Relaxed structures: P6/mmm HfB2(10-11) on Cmcm Pd3S(001)

3 cells of HfB2(10-11) on 2 of Pd3S(001), with [2-1-1-3] along [1-10]; the film is strained by −0.9% and −3.9% in the plane and +0.5% along its normal. The learned potential PET-MAD placed the film on the substrate, for up to three pairs of terminations. DFT then relaxed up to 6 Å on each side of the interface, with the rest of the substrate held and the rest of the film rigid, and the same atoms of each slab alone.

The interface (36 B, 18 Hf, 24 Pd and 8 S atoms), relaxed in r2SCAN+rVV10:
86
Lattice="4.5546 0 0 -1.7491 8.6664 0 0 0 38.4" pbc="T T F"
S 3.633 1.27 7.434
S 0.481 5.603 7.434
Pd 1.419 1.893 7.689
Pd 3.725 3.571 7.692
Pd 2.821 6.226 7.689
Pd 0.574 7.904 7.692
Pd 1.427 4.307 9.104
Pd -1.724 8.64 9.104
Pd 2.303 0.668 10.677
Pd 0.065 2.351 10.677
S 2.395 2.979 10.698
Pd -0.849 5.002 10.677
Pd 1.468 6.684 10.677
S -0.757 7.312 10.698
Pd 0 0 12.249
Pd 1.403 4.333 12.249
Pd 3.65 3.711 13.583
S 0.422 5.737 13.813
Pd 2.725 6.308 13.816
Pd 0.476 8.057 13.776
S 3.631 1.325 13.877
Pd 1.389 2.041 14.043
Pd 2.78 8.514 15.447
Pd 1.249 4.586 15.591
Pd 3.894 2.545 15.95
Pd -1.139 5.887 16.755
Pd 1.655 1.621 17.058
S -0.347 8.019 17.238
S 2.562 3.771 17.316
Pd 3.896 0.677 18.243
Pd 0.225 3.776 18.265
Pd 1.186 6.532 18.27
B 0.339 1.994 19.774
B 1.283 4.904 19.841
B 2.219 7.762 19.826
Hf 2.548 2.837 19.894
Hf -0.129 8.604 19.895
Hf -1.06 5.731 19.96
B 3.895 0.741 20.455
B 0.274 3.626 20.471
B 1.213 6.522 20.494
B 2.794 1.132 21.812
B 3.73 4.018 21.82
B 0.108 6.914 21.83
Hf 0.502 1.941 22.186
Hf 1.438 4.827 22.208
Hf 2.371 7.723 22.205
B 2.754 2.756 22.521
B -0.863 5.645 22.529
B 0.07 8.536 22.528
B 0.785 0.234 23.982
B 1.72 3.118 23.981
B 2.655 6.009 23.982
Hf 3.031 1.049 24.336
Hf -0.588 3.934 24.341
Hf 0.347 6.826 24.344
B 0.737 1.859 24.698
B 1.672 4.748 24.698
B 2.607 7.637 24.698
B -0.298 2.224 26.132
B 0.637 5.113 26.132
B 1.572 8.002 26.132
Hf 1.029 0.148 26.483
Hf 1.964 3.037 26.483
Hf 2.9 5.925 26.483
B 3.281 0.959 26.837
B -0.338 3.848 26.837
B 0.597 6.737 26.837
B 2.249 1.323 28.293
B 3.184 4.212 28.293
B -0.435 7.1 28.293
Hf -0.059 2.142 28.6
Hf 0.876 5.031 28.6
Hf 1.811 7.92 28.6
B 1.25 0.066 28.979
B 2.185 2.955 28.979
B 3.12 5.844 28.979
B 0.188 0.445 30.51
B 1.124 3.334 30.51
B 2.059 6.223 30.51
Hf 2.448 1.252 30.75
Hf 3.384 4.141 30.75
Hf -0.236 7.03 30.75
B 0.08 2.088 31.02
B 1.015 4.977 31.02
B 1.95 7.866 31.02

The strained slab of P6/mmm HfB2(10-11) alone (36 B and 18 Hf atoms), relaxed in r2SCAN+rVV10:
54
Lattice="4.5546 0 0 -1.7491 8.6664 0 0 0 25.6" pbc="T T F"
B 0.378 1.971 7.166
B 1.313 4.859 7.166
B 2.248 7.748 7.166
Hf 2.545 2.821 7.413
Hf -1.074 5.71 7.413
Hf -0.139 8.599 7.413
B 3.888 0.734 7.698
B 0.268 3.623 7.698
B 1.204 6.512 7.698
B 2.815 1.115 9.193
B -0.804 4.004 9.193
B 0.131 6.893 9.193
Hf 0.51 1.927 9.594
Hf 1.445 4.816 9.594
Hf 2.38 7.705 9.594
B 2.76 2.745 9.905
B -0.859 5.634 9.905
B 0.076 8.523 9.905
B 0.788 0.222 11.372
B 1.723 3.111 11.372
B 2.659 6 11.372
Hf 3.035 1.039 11.72
Hf -0.585 3.928 11.72
Hf 0.351 6.816 11.72
B 0.739 1.851 12.086
B 1.674 4.74 12.086
B 2.609 7.629 12.086
B -0.296 2.217 13.52
B 0.639 5.106 13.52
B 1.574 7.994 13.52
Hf 1.031 0.14 13.871
Hf 1.966 3.029 13.871
Hf 2.901 5.918 13.871
B 3.283 0.952 14.225
B -0.336 3.841 14.225
B 0.599 6.729 14.225
B 2.251 1.315 15.681
B 3.186 4.204 15.681
B -0.433 7.093 15.681
Hf -0.057 2.134 15.988
Hf 0.878 5.023 15.988
Hf 1.813 7.912 15.988
B 1.252 0.059 16.367
B 2.187 2.947 16.367
B 3.122 5.836 16.367
B 0.19 0.438 17.898
B 1.125 3.326 17.898
B 2.061 6.215 17.898
Hf 2.45 1.244 18.138
Hf 3.385 4.133 18.138
Hf -0.234 7.022 18.138
B 0.082 2.08 18.408
B 1.017 4.969 18.408
B 1.952 7.858 18.408

The interface (36 B, 18 Hf, 24 Pd and 8 S atoms), relaxed in r2SCAN+rVV10:
86
Lattice="4.5546 0 0 -1.7491 8.6664 0 0 0 38.4" pbc="T T F"
Pd 1.495 4.212 7.111
Pd -1.657 8.545 7.111
S 3.591 1.329 8.428
S 0.44 5.662 8.428
Pd 1.386 1.92 8.574
Pd 3.707 3.608 8.575
Pd 2.789 6.253 8.574
Pd 0.556 7.942 8.575
Pd 1.413 4.323 10.081
Pd -1.739 8.657 10.081
Pd 2.302 0.662 11.649
Pd 0.067 2.349 11.649
Pd -0.85 4.995 11.649
Pd 1.47 6.683 11.649
S 2.398 2.972 11.657
S -0.754 7.305 11.657
Pd 0 0 13.211
Pd 1.403 4.333 13.211
Pd 1.347 1.991 14.691
S 0.395 5.753 14.727
S 3.631 1.335 14.842
Pd 3.618 3.681 14.775
Pd 2.725 6.35 14.761
Pd 0.518 8.062 14.863
Pd 1.288 4.326 16.243
Pd -1.682 8.646 16.441
S 2.13 2.778 17.658
Pd 2.374 0.477 17.86
Pd 3.573 4.564 17.927
Pd 1.126 6.457 18.011
S -1.104 7.098 18.07
Pd 0.053 1.99 18.576
B 3.508 0.767 20.086
B -0.095 3.712 20.074
B 0.916 6.561 20.145
Hf 2.237 2.862 20.24
Hf 3.16 5.778 20.32
Hf -0.486 8.612 20.309
B 0.925 4.929 20.727
B -0.055 2.061 20.777
B 1.831 7.845 20.776
B 1.03 1.681 22.146
B 1.966 4.556 22.149
B 2.894 7.462 22.169
Hf 3.319 0.867 22.527
Hf -0.291 3.755 22.519
Hf 0.638 6.643 22.534
B 1.073 0.052 22.863
B 2.013 2.94 22.858
B 2.944 5.827 22.858
B 3.045 2.576 24.313
B -0.575 5.462 24.316
B 0.362 8.354 24.316
Hf 0.798 1.761 24.667
Hf 1.732 4.649 24.669
Hf 2.668 7.537 24.671
B 3.094 0.948 25.03
B -0.526 3.837 25.03
B 0.409 6.726 25.03
B 4.128 0.583 26.464
B 0.509 3.471 26.464
B 1.444 6.36 26.464
Hf 2.801 2.659 26.815
Hf -0.818 5.548 26.815
Hf 0.117 8.437 26.815
B 0.549 1.847 27.169
B 1.484 4.736 27.169
B 2.419 7.625 27.169
B 1.581 1.484 28.625
B 2.516 4.373 28.625
B -1.103 7.262 28.625
Hf 3.889 0.665 28.933
Hf 0.27 3.554 28.933
Hf 1.205 6.442 28.933
B 2.58 2.741 29.311
B -1.039 5.629 29.311
B -0.104 8.518 29.311
B 3.642 2.361 30.843
B 0.022 5.25 30.843
B 0.958 8.139 30.843
Hf 1.382 1.555 31.083
Hf 2.317 4.444 31.083
Hf -1.302 7.332 31.083
B 3.75 0.719 31.352
B 0.131 3.608 31.352
B 1.066 6.497 31.352
